Relaxed structures from a DFT study of P on O's site in In2O3 (Ia-3)

They can include metastable forms, forms that only their symmetry keeps from distorting, and reference structures, such as a clean host or a free molecule. Many lattices were held, and may come from another functional. Learned potentials proposed many of the starting structures, and made any amorphous part.

A supercell with the defect (32 In, 47 O and 1 P atoms, charge +1), relaxed in r2SCAN:
80
Lattice="0 10.157 0 0 0 -10.157 -10.157 0 0" pbc="T T T"
In -5.136 4.992 -10.153
In -5.06 10.114 -10.151
In -10.147 0.002 -10.145
In -2.537 2.188 -10.145
In -7.644 2.833 -10.13
In -10.104 5.067 -10.06
In -2.463 7.331 -10.081
O -6.489 1.309 -9.183
O -8.717 6.42 -9.151
O -1.397 8.848 -9.155
O -3.638 3.694 -9.106
O -4.08 6.488 -8.916
O -0.96 1.423 -8.808
O -9.155 3.624 -8.788
O -6.038 8.708 -8.844
O -3.729 0.933 -8.737
O -6.402 4.07 -8.715
O -1.326 6.058 -8.686
O -8.802 9.185 -8.738
In -5.058 2.508 -7.946
In -10.129 7.641 -7.94
In -2.184 0.002 -7.606
In -7.944 5.065 -7.629
In -2.89 5.078 -7.608
In -7.267 10.152 -7.63
In -10.152 2.519 -7.274
In -5.06 7.627 -7.317
O -6.418 6.079 -6.599
O -8.818 0.957 -6.508
O -1.345 4.098 -6.509
O -3.729 9.185 -6.517
O -6.048 1.443 -6.423
O -9.169 6.505 -6.435
O -0.968 8.725 -6.405
O -4.116 3.657 -6.323
O -8.737 3.736 -6.063
O -3.681 6.413 -6.057
O -6.495 8.83 -6.083
O -1.429 1.33 -6.042
In -5.072 0.035 -5.125
In -0.009 0 -5.083
In -7.645 2.183 -5.092
In -2.521 2.867 -5.11
In -10.133 5.088 -5.143
In -5.213 5.091 -5.147
In -7.662 7.316 -5.139
In -2.555 7.953 -5.07
O -1.326 6.459 -4.168
O -3.687 1.468 -4.077
O -6.573 3.728 -4.125
O -8.728 8.844 -4.131
O -0.989 3.606 -3.765
O -6.198 6.53 -3.838
O -4.131 8.828 -3.778
O -6.447 0.933 -3.692
O -9.205 1.423 -3.738
O -1.362 9.204 -3.656
O -8.887 6.036 -3.641
O -4.086 4.328 -3.397
In -10.121 7.69 -2.903
In -5.205 2.467 -2.841
In -7.964 0.004 -2.543
In -2.897 0.004 -2.54
In -7.345 5.073 -2.545
In -1.649 5.118 -2.482
In -5.192 7.676 -2.322
In -10.138 2.478 -2.166
P -3.937 5.482 -2.163
O -1.359 0.944 -1.411
O -8.874 4.115 -1.427
O -6.41 9.205 -1.443
O -4.122 1.385 -1.331
O -6.195 3.551 -1.346
O -9.17 8.761 -1.347
O -0.853 6.624 -1.219
O -8.73 1.314 -0.959
O -6.575 6.406 -0.985
O -3.65 8.687 -1.005
O -1.301 3.683 -0.879
In -7.622 7.951 -0.009

A supercell with the defect (32 In, 47 O and 1 P atoms, charge +1), relaxed in HSE06:
80
Lattice="0 10.157 0 0 0 -10.157 -10.157 0 0" pbc="T T T"
In -5.061 10.111 -10.153
In -10.141 0.007 -10.143
In -2.536 2.189 -10.143
In -7.641 2.83 -10.132
In -5.139 4.992 -10.145
In -10.101 5.066 -10.06
In -2.452 7.34 -10.069
O -6.487 1.308 -9.177
O -3.637 3.692 -9.099
O -8.717 6.417 -9.146
O -1.384 8.852 -9.148
O -4.066 6.487 -8.916
O -0.964 1.422 -8.809
O -9.144 3.624 -8.792
O -6.041 8.705 -8.847
O -3.729 0.936 -8.739
O -6.398 4.066 -8.713
O -1.318 6.065 -8.681
O -8.799 9.179 -8.74
In -5.057 2.508 -7.943
In -10.122 7.642 -7.933
In -2.187 0 -7.608
In -7.941 5.066 -7.628
In -2.885 5.079 -7.606
In -7.268 10.153 -7.632
In -10.149 2.52 -7.28
In -5.061 7.627 -7.318
O -6.416 6.079 -6.597
O -8.818 0.964 -6.507
O -1.341 4.092 -6.509
O -3.732 9.182 -6.517
O -6.052 1.443 -6.422
O -9.16 6.509 -6.43
O -0.973 8.727 -6.405
O -4.107 3.662 -6.319
O -1.425 1.325 -6.054
O -8.744 3.739 -6.071
O -3.683 6.416 -6.063
O -6.496 8.833 -6.09
In -5.075 0.035 -5.124
In -0.009 0 -5.084
In -7.649 2.187 -5.094
In -2.515 2.854 -5.122
In -10.132 5.092 -5.141
In -5.216 5.093 -5.145
In -7.659 7.32 -5.135
In -2.554 7.953 -5.071
O -1.324 6.46 -4.163
O -3.691 1.476 -4.076
O -6.584 3.731 -4.124
O -8.731 8.845 -4.126
O -1.008 3.61 -3.762
O -6.199 6.534 -3.839
O -4.124 8.836 -3.777
O -6.449 0.941 -3.694
O -9.205 1.423 -3.738
O -1.36 9.2 -3.657
O -8.887 6.042 -3.64
O -4.124 4.337 -3.38
In -10.12 7.69 -2.901
In -5.21 2.466 -2.84
In -7.962 0.004 -2.545
In -2.892 0.005 -2.539
In -7.348 5.071 -2.546
In -1.66 5.118 -2.479
In -5.185 7.675 -2.325
In -10.138 2.48 -2.167
P -3.949 5.475 -2.155
O -1.356 0.951 -1.408
O -8.875 4.11 -1.429
O -6.406 9.196 -1.448
O -4.116 1.375 -1.333
O -6.197 3.546 -1.344
O -9.164 8.764 -1.347
O -0.861 6.615 -1.223
O -8.728 1.314 -0.966
O -6.581 6.4 -0.99
O -3.641 8.683 -1.003
O -1.297 3.686 -0.877
In -7.621 7.946 -0.012

A supercell with the defect (32 In, 47 O and 1 P atoms, charge +1), relaxed in PBEsol:
80
Lattice="0 10.157 0 0 0 -10.157 -10.157 0 0" pbc="T T T"
In -5.132 4.99 -10.151
In -5.059 10.113 -10.152
In -10.145 0.003 -10.145
In -2.538 2.186 -10.144
In -7.642 2.834 -10.131
In -10.103 5.069 -10.059
In -2.461 7.328 -10.081
O -6.484 1.311 -9.183
O -1.391 8.847 -9.154
O -3.638 3.694 -9.105
O -8.717 6.422 -9.149
O -4.074 6.486 -8.913
O -0.963 1.42 -8.808
O -9.151 3.624 -8.788
O -6.041 8.709 -8.845
O -3.728 0.933 -8.74
O -6.401 4.067 -8.717
O -1.323 6.059 -8.683
O -8.801 9.183 -8.742
In -5.056 2.507 -7.947
In -10.127 7.641 -7.939
In -2.183 0.001 -7.607
In -7.945 5.064 -7.629
In -2.89 5.08 -7.605
In -7.265 10.152 -7.632
In -10.153 2.519 -7.274
In -5.06 7.627 -7.317
O -6.42 6.08 -6.598
O -8.818 0.958 -6.508
O -1.345 4.096 -6.504
O -3.729 9.183 -6.516
O -6.053 1.443 -6.425
O -9.168 6.502 -6.434
O -0.972 8.726 -6.406
O -4.113 3.66 -6.325
O -8.742 3.735 -6.066
O -3.687 6.414 -6.057
O -6.491 8.829 -6.086
O -1.427 1.331 -6.046
In -5.071 0.036 -5.128
In -0.01 0 -5.084
In -7.649 2.182 -5.094
In -2.52 2.867 -5.108
In -10.133 5.087 -5.138
In -5.216 5.088 -5.149
In -7.661 7.314 -5.139
In -2.557 7.954 -5.07
O -1.33 6.459 -4.164
O -3.69 1.467 -4.077
O -6.576 3.727 -4.123
O -8.73 8.844 -4.131
O -0.991 3.608 -3.761
O -6.196 6.526 -3.836
O -4.129 8.83 -3.777
O -6.449 0.933 -3.699
O -9.206 1.421 -3.737
O -1.362 9.202 -3.658
O -8.885 6.041 -3.642
O -4.093 4.323 -3.398
In -10.121 7.69 -2.905
In -5.209 2.465 -2.845
In -7.965 0.005 -2.545
In -2.896 0.005 -2.54
In -7.341 5.074 -2.544
In -1.66 5.12 -2.476
In -5.192 7.679 -2.32
In -10.137 2.482 -2.163
P -3.951 5.484 -2.164
O -1.359 0.948 -1.408
O -8.872 4.115 -1.423
O -6.411 9.206 -1.443
O -4.119 1.381 -1.334
O -6.193 3.553 -1.349
O -9.167 8.764 -1.349
O -0.849 6.626 -1.217
O -8.729 1.315 -0.961
O -6.568 6.408 -0.986
O -3.65 8.686 -1.006
O -1.303 3.686 -0.875
In -7.622 7.951 -0.011

A supercell with the defect (32 In, 47 O and 1 P atoms, charge +1), relaxed in RPBE:
80
Lattice="0 10.157 0 0 0 -10.157 -10.157 0 0" pbc="T T T"
In -5.129 4.994 -10.153
In -5.058 10.11 -10.151
In -10.152 -0.001 -10.147
In -2.543 2.184 -10.146
In -7.644 2.834 -10.127
In -10.105 5.064 -10.058
In -2.469 7.309 -10.1
O -6.493 1.305 -9.189
O -8.707 6.416 -9.155
O -1.414 8.845 -9.167
O -3.629 3.702 -9.113
O -4.084 6.496 -8.92
O -6.041 8.697 -8.85
O -0.962 1.429 -8.814
O -9.158 3.612 -8.789
O -3.735 0.929 -8.728
O -6.397 4.071 -8.706
O -1.324 6.05 -8.678
O -8.812 9.187 -8.732
In -5.056 2.509 -7.949
In -10.136 7.639 -7.948
In -7.946 5.063 -7.628
In -2.893 5.08 -7.605
In -7.267 10.152 -7.634
In -2.182 10.156 -7.608
In 0 2.516 -7.269
In -5.059 7.628 -7.317
O -6.413 6.078 -6.608
O -8.826 0.952 -6.518
O -1.341 4.099 -6.515
O -3.735 9.186 -6.528
O -6.052 1.456 -6.421
O -9.177 6.509 -6.435
O -0.971 8.713 -6.402
O -4.12 3.648 -6.321
O -8.727 3.738 -6.059
O -3.675 6.407 -6.052
O -6.5 8.836 -6.082
O -1.445 1.325 -6.037
In -5.069 0.039 -5.13
In -0.013 0 -5.085
In -7.645 2.18 -5.091
In -2.524 2.876 -5.101
In -10.132 5.084 -5.139
In -5.207 5.091 -5.144
In -7.662 7.314 -5.145
In -2.56 7.954 -5.069
O -1.346 6.449 -4.173
O -3.68 1.46 -4.077
O -6.569 3.733 -4.123
O -8.719 8.85 -4.138
O -0.982 3.595 -3.765
O -6.19 6.537 -3.84
O -4.135 8.817 -3.784
O -6.442 0.93 -3.69
O -9.209 1.433 -3.744
O -8.888 6.035 -3.635
O -1.359 9.205 -3.649
O -4.043 4.323 -3.394
In -10.122 7.689 -2.911
In -5.2 2.471 -2.844
In -7.967 0.007 -2.546
In -2.902 0.003 -2.542
In -7.336 5.075 -2.543
In -1.653 5.119 -2.479
In -5.193 7.678 -2.316
In -10.14 2.479 -2.161
P -3.941 5.5 -2.151
O -1.357 0.941 -1.42
O -8.878 4.118 -1.434
O -6.408 9.214 -1.449
O -4.123 1.394 -1.327
O -6.186 3.547 -1.341
O -9.172 8.756 -1.348
O -0.836 6.634 -1.215
O -8.722 1.309 -0.956
O -6.573 6.404 -0.98
O -3.646 8.69 -1.009
O -1.321 3.691 -0.872
In -7.626 7.954 -0.013
